Relaxed structures from a DFT study of these cases:
- TiCl4 adsorbed on a full inhibitor layer of butanethiol (bound by BuSH → C4H9S* + ½ H2; 5.7 per nm²) on bare Ru(0001)
- the reaction [C4H9S]* + TiCl4 → Cl* + [C4H9S]TiCl3 at a full inhibitor layer of butanethiol (bound by BuSH → C4H9S* + ½ H2; 5.7 per nm²) on bare Ru(0001)
- TiCl4 adsorbed on a full inhibitor layer of butanethiol (bound by BuSH → C4H9S* + ½ H2; 5.7 per nm²), less one molecule per cell, on bare Ru(0001)
- the reaction [C4H9S]* + TiCl4 → Cl* + [C4H9S]TiCl3 at a full inhibitor layer of butanethiol (bound by BuSH → C4H9S* + ½ H2; 5.7 per nm²), less one molecule per cell, on bare Ru(0001)
- the reaction TiCl4 → TiCl4* (between the inhibitors) at a full inhibitor layer of butanethiol (bound by BuSH → C4H9S* + ½ H2; 5.7 per nm²), less one molecule per cell, on bare Ru(0001)
- the reaction TiCl4 → TiCl3* + Cl* at a full inhibitor layer of butanethiol (bound by BuSH → C4H9S* + ½ H2; 5.7 per nm²), less one molecule per cell, on bare Ru(0001)

They can include metastable forms and reference structures, such as a clean host or a free molecule. Learned potentials proposed many of the starting structures, and made any amorphous part.

A slab (C32H72Ru100S8), relaxed in r2SCAN+rVV10 with the first 50 atoms held:
212
Lattice="13.485 0 0 -6.7425 11.6784 0 0 0 27.5" pbc="T T F"
Ru 0 1.557 6
Ru 2.697 1.557 6
Ru 5.394 1.557 6
Ru 8.091 1.557 6
Ru 10.788 1.557 6
Ru -1.349 3.893 6
Ru 1.348 3.893 6
Ru 4.045 3.893 6
Ru 6.742 3.893 6
Ru 9.439 3.893 6
Ru -2.697 6.229 6
Ru 0 6.229 6
Ru 2.697 6.229 6
Ru 5.394 6.229 6
Ru 8.091 6.229 6
Ru -4.046 8.564 6
Ru -1.349 8.564 6
Ru 1.348 8.564 6
Ru 4.045 8.564 6
Ru 6.742 8.564 6
Ru -5.394 10.9 6
Ru -2.697 10.9 6
Ru 0 10.9 6
Ru 2.697 10.9 6
Ru 5.394 10.9 6
Ru 1.348 0.779 8.126
Ru 4.045 0.779 8.126
Ru 6.742 0.779 8.126
Ru 9.439 0.779 8.126
Ru 12.136 0.779 8.126
Ru 0 3.114 8.126
Ru 2.697 3.114 8.126
Ru 5.394 3.114 8.126
Ru 8.091 3.114 8.126
Ru 10.788 3.114 8.126
Ru -1.349 5.45 8.126
Ru 1.348 5.45 8.126
Ru 4.045 5.45 8.126
Ru 6.742 5.45 8.126
Ru 9.439 5.45 8.126
Ru -2.697 7.786 8.126
Ru 0 7.786 8.126
Ru 2.697 7.786 8.126
Ru 5.394 7.786 8.126
Ru 8.091 7.786 8.126
Ru -4.046 10.121 8.126
Ru -1.349 10.121 8.126
Ru 1.348 10.121 8.126
Ru 4.045 10.121 8.126
Ru 6.742 10.121 8.126
Ru 0.01 1.545 10.249
Ru 5.389 1.553 10.237
Ru 10.794 1.557 10.235
Ru 6.734 3.903 10.246
Ru -2.7 6.237 10.232
Ru -0.003 6.224 10.236
Ru 5.397 6.235 10.238
Ru 8.088 6.229 10.246
Ru -4.045 8.571 10.235
Ru 4.05 8.564 10.234
Ru -2.707 10.904 10.248
Ru 0.005 10.904 10.243
Ru 2.709 10.907 10.249
Ru 5.399 10.899 10.25
Ru 2.685 1.563 10.262
Ru 8.1 1.55 10.256
Ru -1.358 3.887 10.25
Ru 1.36 3.886 10.254
Ru 4.042 3.893 10.255
Ru 9.454 3.892 10.254
Ru 2.696 6.23 10.262
Ru -1.354 8.555 10.252
Ru 1.354 8.555 10.252
Ru 6.741 8.563 10.257
Ru -5.389 10.909 10.255
Ru 9.43 0.749 12.329
Ru 1.344 0.771 12.309
Ru 4.015 0.765 12.326
Ru 6.782 0.766 12.311
Ru 12.177 0.752 12.34
Ru 0.015 3.114 12.32
Ru 5.401 3.094 12.304
Ru 8.073 3.124 12.292
Ru 10.797 3.11 12.328
Ru -1.353 5.448 12.302
Ru 4.051 5.421 12.319
Ru 6.785 5.439 12.307
Ru 9.431 5.442 12.31
Ru 1.335 5.471 12.311
Ru -2.689 7.762 12.321
Ru 0.004 7.803 12.324
Ru 2.697 7.767 12.327
Ru 5.428 7.764 12.333
Ru 8.071 7.794 12.319
Ru -1.349 10.118 12.3
Ru 1.336 10.12 12.312
Ru 4.06 10.109 12.318
Ru -4.056 10.157 12.341
Ru 6.755 10.168 12.291
Ru 2.705 3.142 12.369
S 5.403 1.503 14.003
S 10.804 1.521 14.021
S -4.07 8.582 14.02
S 4.057 8.554 14.016
S -0.137 4.635 14.057
S 8.164 4.715 14.137
S 0.02 9.342 14.054
S 3.633 4.29 14.319
H 7.404 6.697 15.21
H 2.403 6.176 15.256
H -3.644 10.954 15.367
C 7.411 5.657 15.546
H -1.868 4.047 15.558
C 2.659 5.177 15.619
H 6.375 5.314 15.618
H 5.956 9.88 15.606
C -0.881 4.479 15.731
H 1.735 4.613 15.743
C 11.275 1.237 15.782
C 4.978 1.467 15.783
H 12.31 1.588 15.837
H 3.956 1.857 15.826
C 4.1 8.847 15.839
C -4.275 8.974 15.816
C 0.369 9.068 15.833
H 11.281 0.151 15.898
H -1.626 6.476 15.877
H 1.16 8.311 15.854
H 8.132 9.095 15.944
H 4.959 0.408 16.043
H 3.416 9.682 16.013
H 1.676 10.747 16.104
H 6.103 8.239 16.213
C -3.534 10.243 16.195
H -0.261 3.763 16.28
H 3.693 7.949 16.309
H -0.538 8.628 16.254
C 5.51 9.155 16.3
H -2.462 10.026 16.278
H 5.87 3.309 16.401
C -0.954 5.813 16.438
H 0.034 6.284 16.421
H -3.945 8.091 16.369
H 6.95 1.927 16.519
H 10.13 2.936 16.454
H 0.006 11.089 16.479
C 0.781 10.322 16.574
C 5.914 2.25 16.676
H 9.228 5.759 16.68
C 10.385 1.928 16.799
C 8.18 5.473 16.838
H 4.344 5.792 16.827
H 9.434 1.393 16.889
C 3.428 5.196 16.929
H 8.184 4.415 17.124
H 3.755 4.176 17.164
H -5.12 11.122 17.333
C -4.062 10.875 17.481
H 3.192 0.152 17.636
H 7.578 7.367 17.655
C 5.575 9.702 17.726
H 5.105 10.691 17.746
H -2.419 5.221 17.901
C -1.419 5.665 17.883
H 2.354 6.784 17.922
H -1.472 2.592 18.019
C 7.571 6.314 17.957
H 6.626 9.863 17.989
C 1.027 10.009 18.05
C 5.515 2.065 18.139
H 1.617 5.205 18.084
C 2.584 5.723 18.087
H 6.515 6.041 18.062
H -2.066 7.719 18.124
H 1.633 9.098 18.126
C 11.092 2.014 18.152
H 4.443 2.27 18.248
H 5.646 1.012 18.418
H -0.764 4.955 18.404
H 2.718 11.311 18.395
H 11.412 1.014 18.466
H 0.069 9.773 18.526
C -1.418 6.993 18.624
H 3.852 8.692 18.596
H -4.405 9.05 18.625
H 7.899 0.393 18.696
H -0.41 7.415 18.653
C -3.895 10.013 18.725
H 5.372 7.818 18.775
C 4.923 8.813 18.776
C 1.717 11.139 18.796
H 9.861 3.616 18.935
H 6.091 4.014 18.872
H -2.839 9.805 18.915
H 7.375 2.812 18.963
C 6.3 2.962 19.083
C 10.248 2.644 19.249
H 9.334 6.444 19.211
C 8.28 6.167 19.295
C 3.255 5.534 19.44
H 9.396 2.012 19.503
H 4.234 6.018 19.468
H 3.409 4.472 19.648
H -4.299 10.509 19.61
H 8.234 5.138 19.656
H -1.767 6.888 19.653
H 5.042 9.232 19.777
H 1.817 10.918 19.861
H 6.048 2.774 20.129
H 7.829 6.808 20.055
H 10.83 2.798 20.16
H 2.655 5.952 20.251

A slab (C32Cl4H72Ru100S8Ti, net moment 0.6 μB), relaxed in r2SCAN+rVV10 with the first 50 atoms held:
217
Lattice="13.485 0 0 -6.7425 11.6784 0 0 0 30" pbc="T T F"
Ru 0 1.557 6
Ru 2.697 1.557 6
Ru 5.394 1.557 6
Ru 8.091 1.557 6
Ru 10.788 1.557 6
Ru -1.349 3.893 6
Ru 1.348 3.893 6
Ru 4.045 3.893 6
Ru 6.742 3.893 6
Ru 9.439 3.893 6
Ru -2.697 6.229 6
Ru 0 6.229 6
Ru 2.697 6.229 6
Ru 5.394 6.229 6
Ru 8.091 6.229 6
Ru -4.046 8.564 6
Ru -1.349 8.564 6
Ru 1.348 8.564 6
Ru 4.045 8.564 6
Ru 6.742 8.564 6
Ru -5.394 10.9 6
Ru -2.697 10.9 6
Ru 0 10.9 6
Ru 2.697 10.9 6
Ru 5.394 10.9 6
Ru 1.348 0.779 8.126
Ru 4.045 0.779 8.126
Ru 6.742 0.779 8.126
Ru 9.439 0.779 8.126
Ru 12.136 0.779 8.126
Ru 0 3.114 8.126
Ru 2.697 3.114 8.126
Ru 5.394 3.114 8.126
Ru 8.091 3.114 8.126
Ru 10.788 3.114 8.126
Ru -1.349 5.45 8.126
Ru 1.348 5.45 8.126
Ru 4.045 5.45 8.126
Ru 6.742 5.45 8.126
Ru 9.439 5.45 8.126
Ru -2.697 7.786 8.126
Ru 0 7.786 8.126
Ru 2.697 7.786 8.126
Ru 5.394 7.786 8.126
Ru 8.091 7.786 8.126
Ru -4.046 10.121 8.126
Ru -1.349 10.121 8.126
Ru 1.348 10.121 8.126
Ru 4.045 10.121 8.126
Ru 6.742 10.121 8.126
Ru 0.009 1.544 10.247
Ru 5.389 1.553 10.239
Ru 10.794 1.557 10.236
Ru -1.358 3.887 10.249
Ru 6.733 3.903 10.246
Ru -2.701 6.238 10.229
Ru -0.003 6.224 10.235
Ru 5.397 6.235 10.235
Ru 8.088 6.23 10.246
Ru -4.045 8.571 10.236
Ru 4.05 8.564 10.235
Ru -2.707 10.904 10.248
Ru 0.006 10.904 10.243
Ru 2.709 10.908 10.248
Ru 5.399 10.898 10.25
Ru 2.684 1.562 10.26
Ru 8.1 1.55 10.256
Ru 1.359 3.886 10.253
Ru 4.042 3.894 10.255
Ru 9.454 3.892 10.253
Ru 2.696 6.23 10.262
Ru -1.354 8.554 10.252
Ru 1.353 8.556 10.252
Ru 6.742 8.564 10.257
Ru -5.389 10.909 10.255
Ru 9.43 0.749 12.33
Ru 1.343 0.773 12.309
Ru 4.014 0.764 12.325
Ru 6.78 0.766 12.312
Ru 12.175 0.752 12.34
Ru 0.013 3.118 12.318
Ru 5.399 3.093 12.308
Ru 8.075 3.125 12.294
Ru 10.798 3.107 12.328
Ru -1.353 5.449 12.3
Ru 4.05 5.422 12.319
Ru 6.784 5.44 12.308
Ru 9.432 5.441 12.312
Ru 1.334 5.469 12.313
Ru -2.693 7.764 12.322
Ru 0.004 7.804 12.325
Ru 2.699 7.768 12.327
Ru 5.427 7.764 12.331
Ru 8.071 7.794 12.32
Ru -1.347 10.116 12.301
Ru 1.335 10.12 12.313
Ru 4.059 10.109 12.318
Ru -4.056 10.159 12.341
Ru 6.754 10.168 12.291
Ru 2.703 3.143 12.368
S 5.4 1.494 14.001
S 10.805 1.519 14.022
S -4.064 8.584 14.02
S 4.063 8.554 14.016
S -0.137 4.637 14.053
S 8.151 4.72 14.128
S 0.027 9.337 14.059
S 3.626 4.283 14.31
H 7.449 6.688 15.244
H 2.391 6.154 15.262
H -1.892 4.083 15.529
H -3.591 10.92 15.456
C 2.671 5.164 15.628
C 7.446 5.645 15.57
H 5.999 9.87 15.56
C -0.889 4.469 15.718
H 6.406 5.315 15.65
C 11.251 1.233 15.787
C 5.006 1.45 15.785
H 1.765 4.578 15.784
H 1.209 8.296 15.821
C 4.145 8.836 15.835
C -4.204 8.919 15.832
C 0.407 9.04 15.83
H 11.243 0.147 15.9
H 12.289 1.571 15.856
H 3.982 1.829 15.852
H -1.569 6.487 15.949
H 5.002 0.39 16.038
H 8.21 9.047 16.001
H 3.459 9.666 16.028
H 1.695 10.734 16.113
H -0.295 3.717 16.244
H 6.154 8.234 16.184
H -2.361 9.939 16.244
C -3.435 10.163 16.234
H 3.753 7.934 16.308
H -3.866 8.011 16.338
H -0.485 8.578 16.257
C 5.563 9.151 16.268
H 5.911 3.294 16.377
H 6.99 1.909 16.495
H 10.123 2.946 16.461
C -0.907 5.781 16.468
H 0.096 6.22 16.455
H 0.023 11.045 16.513
C 0.811 10.289 16.584
C 5.956 2.237 16.659
H 9.278 5.699 16.687
C 10.359 1.93 16.799
H 4.395 5.792 16.776
H 9.401 1.407 16.878
C 3.479 5.202 16.914
C 8.225 5.437 16.851
H 8.204 4.38 17.137
H 3.799 4.184 17.16
H -4.948 10.987 17.504
C -3.888 10.722 17.583
Cl 1.467 2.322 17.686
H 7.665 7.345 17.67
C 5.643 9.714 17.687
H 5.176 10.704 17.705
H -3.365 11.666 17.761
H -2.369 5.191 17.935
C -1.343 5.573 17.914
H 2.451 6.817 17.918
H 6.695 9.886 17.936
H 11.999 2.551 18.023
C 7.638 6.292 17.972
C 5.555 2.061 18.122
H 1.699 5.245 18.117
C 2.668 5.753 18.086
H 6.577 6.041 18.082
H 1.704 9.054 18.106
C 1.077 9.951 18.051
C 11.07 1.986 18.151
H 4.484 2.263 18.228
H -1.826 7.651 18.288
H 5.682 1.01 18.409
H 11.383 0.979 18.444
H -0.722 4.795 18.369
H 2.741 11.288 18.409
H 0.129 9.683 18.53
H 3.941 8.7 18.595
H -4.167 8.834 18.64
H 7.903 0.327 18.735
C -1.236 6.846 18.735
H 6.132 4.011 18.845
H -0.197 7.182 18.788
H 5.473 7.849 18.774
C 5.012 8.838 18.757
C -3.668 9.798 18.771
C 1.745 11.085 18.811
H -2.603 9.604 18.923
H 7.412 2.804 18.96
H 9.88 3.593 18.985
C 6.336 2.961 19.064
H 9.409 6.368 19.221
C 10.247 2.604 19.268
C 8.347 6.129 19.308
C 3.374 5.561 19.42
H 4.357 6.039 19.425
H 9.384 1.984 19.516
H 3.525 4.498 19.625
H 8.264 5.105 19.678
H 5.14 9.283 19.745
H -4.054 10.246 19.687
H -1.59 6.7 19.757
Ti 1.257 1.961 19.904
H 1.858 10.847 19.87
H 6.064 2.779 20.104
H 7.92 6.792 20.063
H 10.847 2.719 20.172
H 2.794 5.976 20.246
Cl 0.022 0.147 20.295
Cl 0.307 3.793 20.734
Cl 3.256 1.546 20.788

A slab (C32Cl4H72Ru100S8Ti), relaxed in r2SCAN+rVV10 with the first 50 atoms held:
217
Lattice="13.485 0 0 -6.7425 11.6784 0 0 0 30" pbc="T T F"
Ru 0 1.557 6
Ru 2.697 1.557 6
Ru 5.394 1.557 6
Ru 8.091 1.557 6
Ru 10.788 1.557 6
Ru -1.349 3.893 6
Ru 1.348 3.893 6
Ru 4.045 3.893 6
Ru 6.742 3.893 6
Ru 9.439 3.893 6
Ru -2.697 6.229 6
Ru 0 6.229 6
Ru 2.697 6.229 6
Ru 5.394 6.229 6
Ru 8.091 6.229 6
Ru -4.046 8.564 6
Ru -1.349 8.564 6
Ru 1.348 8.564 6
Ru 4.045 8.564 6
Ru 6.742 8.564 6
Ru -5.394 10.9 6
Ru -2.697 10.9 6
Ru 0 10.9 6
Ru 2.697 10.9 6
Ru 5.394 10.9 6
Ru 1.348 0.779 8.126
Ru 4.045 0.779 8.126
Ru 6.742 0.779 8.126
Ru 9.439 0.779 8.126
Ru 12.136 0.779 8.126
Ru 0 3.114 8.126
Ru 2.697 3.114 8.126
Ru 5.394 3.114 8.126
Ru 8.091 3.114 8.126
Ru 10.788 3.114 8.126
Ru -1.349 5.45 8.126
Ru 1.348 5.45 8.126
Ru 4.045 5.45 8.126
Ru 6.742 5.45 8.126
Ru 9.439 5.45 8.126
Ru -2.697 7.786 8.126
Ru 0 7.786 8.126
Ru 2.697 7.786 8.126
Ru 5.394 7.786 8.126
Ru 8.091 7.786 8.126
Ru -4.046 10.121 8.126
Ru -1.349 10.121 8.126
Ru 1.348 10.121 8.126
Ru 4.045 10.121 8.126
Ru 6.742 10.121 8.126
Ru 5.391 1.559 10.239
Ru 10.779 1.561 10.213
Ru 6.735 3.903 10.245
Ru 9.452 3.893 10.247
Ru -2.688 6.226 10.243
Ru -0.007 6.227 10.227
Ru 5.393 6.238 10.233
Ru 8.086 6.233 10.238
Ru -4.048 8.57 10.233
Ru 4.049 8.563 10.23
Ru -2.709 10.906 10.234
Ru 0.005 10.907 10.238
Ru 2.706 10.906 10.227
Ru 5.397 10.902 10.233
Ru 0 1.553 10.278
Ru 2.692 1.564 10.254
Ru 8.104 1.553 10.255
Ru -1.351 3.879 10.254
Ru 1.344 3.889 10.271
Ru 4.041 3.895 10.255
Ru 2.68 6.229 10.256
Ru -1.33 8.557 10.271
Ru 1.337 8.556 10.257
Ru 6.737 8.557 10.259
Ru -5.399 10.909 10.269
Ru 4.085 0.789 12.299
Ru 6.779 0.786 12.307
Ru 9.479 0.766 12.333
Ru 12.136 0.754 12.298
Ru 5.401 3.108 12.308
Ru 8.078 3.137 12.293
Ru 10.794 3.089 12.33
Ru 2.691 3.166 12.334
Ru -1.371 5.439 12.281
Ru 4.042 5.437 12.31
Ru 6.778 5.446 12.298
Ru 9.426 5.448 12.313
Ru 1.349 5.459 12.304
Ru -2.721 7.773 12.3
Ru 2.702 7.77 12.307
Ru 5.402 7.762 12.326
Ru 8.091 7.79 12.305
Ru -4.043 10.13 12.302
Ru -1.351 10.148 12.295
Ru 4.039 10.114 12.301
Ru 6.733 10.123 12.323
Ru 1.354 10.151 12.296
Ru 1.41 0.78 12.359
Ru -0.009 3.119 12.368
Ru -0.025 7.815 12.537
S -4.059 8.552 14.032
S 3.986 8.554 14.021
S 0.028 9.551 14.041
S 5.435 1.539 14.055
S 8.117 4.696 14.137
S -0.319 6.183 14.143
S 10.587 1.635 14.216
S 3.495 4.334 14.288
Ti -0.487 0.843 14.626
Cl 1.892 0.827 14.715
Cl 6.588 10.155 14.736
Cl -0.125 3.181 14.846
H -2.352 5.833 15.339
H 7.047 6.523 15.258
H 8.571 2.118 15.412
H -1.819 7.516 15.445
H 1.478 4.92 15.492
H 6.146 5.019 15.471
C 7.142 5.469 15.529
H 2.67 6.226 15.543
C 2.529 5.147 15.64
C -1.499 6.481 15.558
C 9.569 1.827 15.745
C 4.899 1.38 15.813
H 3.878 1.759 15.799
C -4.392 8.403 15.844
C 3.798 8.867 15.838
H 8.009 8.304 15.902
C 0.13 9.361 15.861
H 4.858 0.303 16
H 0.715 8.458 16.041
H 2.744 8.667 16.037
H 4.007 9.931 15.966
H 0.339 11.487 15.97
H -4.22 10.514 16.134
H 9.536 0.816 16.156
H -3.93 7.466 16.159
H -0.893 9.185 16.2
H 4.613 6.958 16.374
H 1.792 10.615 16.385
H 9.944 3.814 16.47
H 5.73 8.304 16.538
C 0.706 10.608 16.507
H 5.735 3.188 16.588
H 11.282 2.705 16.687
C 10.197 2.786 16.737
C 4.693 8 16.699
C -3.934 9.596 16.653
H -2.841 9.605 16.74
H 6.765 1.785 16.84
C 5.724 2.124 16.841
H 8.854 5.585 16.818
Cl 12.546 0.557 16.944
H 2.956 3.509 16.937
C 7.81 5.26 16.873
C -0.886 6.189 16.91
C 3.013 4.601 16.972
H -0.756 5.108 17.019
H 0.116 6.625 16.972
H 7.833 4.193 17.11
H 4.071 4.854 17.124
H 7.06 7.079 17.737
H 7.821 9.594 17.903
C 7.109 6.017 17.993
H -2.747 6.31 17.983
H -1.849 7.812 17.952
C -4.577 9.585 18.037
C 0.33 10.696 17.984
H 1.18 4.683 18.081
H 6.071 5.674 18.058
H 2.07 6.189 18.08
C -1.736 6.726 18.059
H -0.763 10.68 18.063
C 5.106 1.926 18.226
H 4.065 2.26 18.198
C 9.765 2.454 18.162
C 2.186 5.102 18.153
C 4.335 8.112 18.184
H 9.966 1.391 18.337
H 8.683 2.59 18.271
H 3.271 7.885 18.308
H 4.127 10.284 18.304
H 2.329 0.036 18.358
H 0.645 8.596 18.443
H 0.655 11.665 18.377
H 5.066 0.858 18.452
H -4.329 8.652 18.559
H 4.871 7.334 18.734
H 5.716 9.696 18.721
C 4.652 9.466 18.802
C 0.918 9.58 18.833
H 2.006 9.642 18.853
C -4.164 10.785 18.875
H 10.342 4.349 19.036
H 11.581 3.091 19.124
H 5.891 3.728 19.134
H -3.087 10.778 19.065
C 10.507 3.282 19.196
C 5.846 2.656 19.335
C 7.798 5.859 19.341
H 8.807 6.278 19.313
H 6.872 2.293 19.435
C -1.147 6.403 19.426
C 2.794 4.749 19.502
H -0.156 6.846 19.542
H 2.877 3.667 19.627
H 7.887 4.809 19.626
H 3.797 5.173 19.605
H -1.043 5.325 19.563
H -4.672 10.792 19.841
H 4.38 9.485 19.86
H 0.561 9.632 19.863
H 7.248 6.378 20.129
H 10.19 3.046 20.214
H -1.779 6.783 20.232
H 5.35 2.521 20.298
H 2.185 5.131 20.324

A slab (C32H72Ru100S8), relaxed in r2SCAN+rVV10 with the first 50 atoms held:
212
Lattice="13.485 0 0 -6.7425 11.6784 0 0 0 27.5" pbc="T T F"
Ru 0 1.557 6
Ru 2.697 1.557 6
Ru 5.394 1.557 6
Ru 8.091 1.557 6
Ru 10.788 1.557 6
Ru -1.349 3.893 6
Ru 1.348 3.893 6
Ru 4.045 3.893 6
Ru 6.742 3.893 6
Ru 9.439 3.893 6
Ru -2.697 6.229 6
Ru 0 6.229 6
Ru 2.697 6.229 6
Ru 5.394 6.229 6
Ru 8.091 6.229 6
Ru -4.046 8.564 6
Ru -1.349 8.564 6
Ru 1.348 8.564 6
Ru 4.045 8.564 6
Ru 6.742 8.564 6
Ru -5.394 10.9 6
Ru -2.697 10.9 6
Ru 0 10.9 6
Ru 2.697 10.9 6
Ru 5.394 10.9 6
Ru 1.348 0.779 8.126
Ru 4.045 0.779 8.126
Ru 6.742 0.779 8.126
Ru 9.439 0.779 8.126
Ru 12.136 0.779 8.126
Ru 0 3.114 8.126
Ru 2.697 3.114 8.126
Ru 5.394 3.114 8.126
Ru 8.091 3.114 8.126
Ru 10.788 3.114 8.126
Ru -1.349 5.45 8.126
Ru 1.348 5.45 8.126
Ru 4.045 5.45 8.126
Ru 6.742 5.45 8.126
Ru 9.439 5.45 8.126
Ru -2.697 7.786 8.126
Ru 0 7.786 8.126
Ru 2.697 7.786 8.126
Ru 5.394 7.786 8.126
Ru 8.091 7.786 8.126
Ru -4.046 10.121 8.126
Ru -1.349 10.121 8.126
Ru 1.348 10.121 8.126
Ru 4.045 10.121 8.126
Ru 6.742 10.121 8.126
Ru 2.684 1.562 10.244
Ru 5.402 1.562 10.248
Ru 8.104 1.565 10.246
Ru 10.802 1.556 10.24
Ru 6.742 3.887 10.241
Ru 0 6.222 10.235
Ru 5.388 6.246 10.231
Ru 8.088 6.226 10.218
Ru 1.352 8.549 10.249
Ru -4.044 8.578 10.236
Ru 4.055 8.573 10.233
Ru 6.74 8.567 10.249
Ru -2.699 10.912 10.238
Ru 0.006 10.905 10.246
Ru 2.706 10.88 10.246
Ru 0.006 1.555 10.255
Ru -1.344 3.894 10.257
Ru 1.356 3.879 10.262
Ru 4.048 3.887 10.26
Ru 9.441 3.886 10.275
Ru -2.696 6.239 10.252
Ru 2.692 6.227 10.253
Ru -1.355 8.56 10.26
Ru -5.384 10.912 10.261
Ru 5.396 10.912 10.251
Ru 9.443 0.747 12.295
Ru 1.341 0.797 12.303
Ru 4.044 0.774 12.312
Ru 6.75 0.764 12.31
Ru 12.188 0.759 12.304
Ru 5.411 3.102 12.324
Ru 10.83 3.096 12.328
Ru 4.047 5.438 12.312
Ru -1.331 5.451 12.316
Ru 1.353 5.483 12.292
Ru 6.777 5.468 12.266
Ru 9.45 5.488 12.31
Ru -2.693 7.768 12.32
Ru 0.004 7.804 12.32
Ru 2.71 7.776 12.316
Ru 5.427 7.771 12.328
Ru 8.096 7.809 12.298
Ru -1.318 10.097 12.306
Ru 1.356 10.125 12.296
Ru -4.052 10.165 12.34
Ru 4.07 10.164 12.337
Ru 6.756 10.173 12.282
Ru -0.017 3.12 12.357
Ru 2.699 3.137 12.355
Ru 8.128 3.123 12.518
S 4.011 8.597 14.025
S 5.413 1.34 14.09
S 9.579 2.083 14.097
S 7.95 4.885 14.12
S -4.234 8.676 14.105
S -0.337 4.551 14.205
S -0.148 9.221 14.153
S 3.574 4.268 14.269
H 2.107 5.946 15.281
H -2.4 4.815 15.415
H -1.374 7.598 15.442
H 7.614 9.795 15.447
H -2.526 11.433 15.412
H -1.784 3.156 15.534
H 6.35 5.99 15.5
H 7.747 2.404 15.602
C -1.51 4.21 15.609
C 2.591 5.034 15.638
C 8.226 8.911 15.642
C 4.964 0.502 15.687
C 6.984 5.12 15.689
H 7.567 8.04 15.691
C -1.009 8.601 15.677
H 2.587 9.5 15.668
H 1.467 11.652 15.676
C 8.762 2.03 15.752
H 6.331 4.244 15.758
C 3.41 8.787 15.758
H -1.867 9.259 15.808
H 1.807 4.312 15.87
H 2.994 7.816 16.032
H -0.88 11.674 16.051
H 3.619 2.085 16.195
H 9.769 0.26 16.44
C 8.745 0.645 16.359
H 9.328 2.739 16.36
H 4.934 10.166 16.392
H 4.232 6.043 16.609
C 4.424 1.516 16.674
C 3.485 5.275 16.844
H 8.496 6.194 16.766
H 0.684 7.869 16.774
H 5.249 8.493 16.834
C 4.456 9.246 16.752
H -3.736 9.905 16.779
H 5.209 2.244 16.918
C -0.874 4.539 16.945
C 7.872 5.303 16.9
H -0.446 5.549 16.918
C -0.097 8.629 16.885
C -4.414 9.052 16.889
H 0.419 9.595 16.933
H 8.564 4.461 16.99
H -3.776 8.168 17.009
H -0.039 3.855 17.131
H 4.05 4.363 17.069
H 7.087 1.129 17.648
H 3.047 0.233 17.7
C 8.076 0.665 17.737
H -2.673 5.175 17.935
H 2.115 6.594 17.851
C 3.902 0.869 17.952
H 7.586 10.129 18.006
H 3.046 10.257 18.014
H 11.126 3.455 18.063
C -1.876 4.439 18.091
C 2.685 5.686 18.077
H 6.379 6.28 18.102
H -1.409 7.458 18.133
C -5.272 9.24 18.135
C 3.811 9.482 18.118
H 1.153 11.314 18.064
C 7.06 5.425 18.185
C -0.87 8.411 18.183
H 7.521 8.395 18.218
H 6.418 4.542 18.291
H 1.937 4.915 18.294
H -1.638 9.187 18.268
H 4.67 0.206 18.371
H 3.276 8.577 18.424
H 9.004 2.453 18.565
H 2.717 2.567 18.588
C 8.884 1.395 18.804
H 9.884 0.963 18.902
H 5.345 10.788 18.923
C 3.483 1.9 18.991
H 4.309 6.683 19.119
C 4.8 9.883 19.202
H 4.334 2.518 19.289
C 3.555 5.914 19.305
H 8.609 6.434 19.316
C 7.941 5.575 19.417
H 0.779 7.648 19.373
C 0.026 8.439 19.414
H 5.538 9.096 19.375
C -4.455 9.363 19.414
H -3.797 10.234 19.38
C -1.232 4.652 19.454
H -0.731 5.622 19.503
H 0.558 9.391 19.488
H 8.565 4.689 19.56
H 4.084 4.999 19.583
H -3.823 8.484 19.564
H -0.48 3.884 19.655
H 8.396 1.335 19.779
H 3.08 1.429 19.89
H 4.291 10.077 20.149
H 2.962 6.232 20.166
H -1.97 4.616 20.258
H 7.349 5.719 20.323
H -0.549 8.305 20.332
H -5.1 9.465 20.29
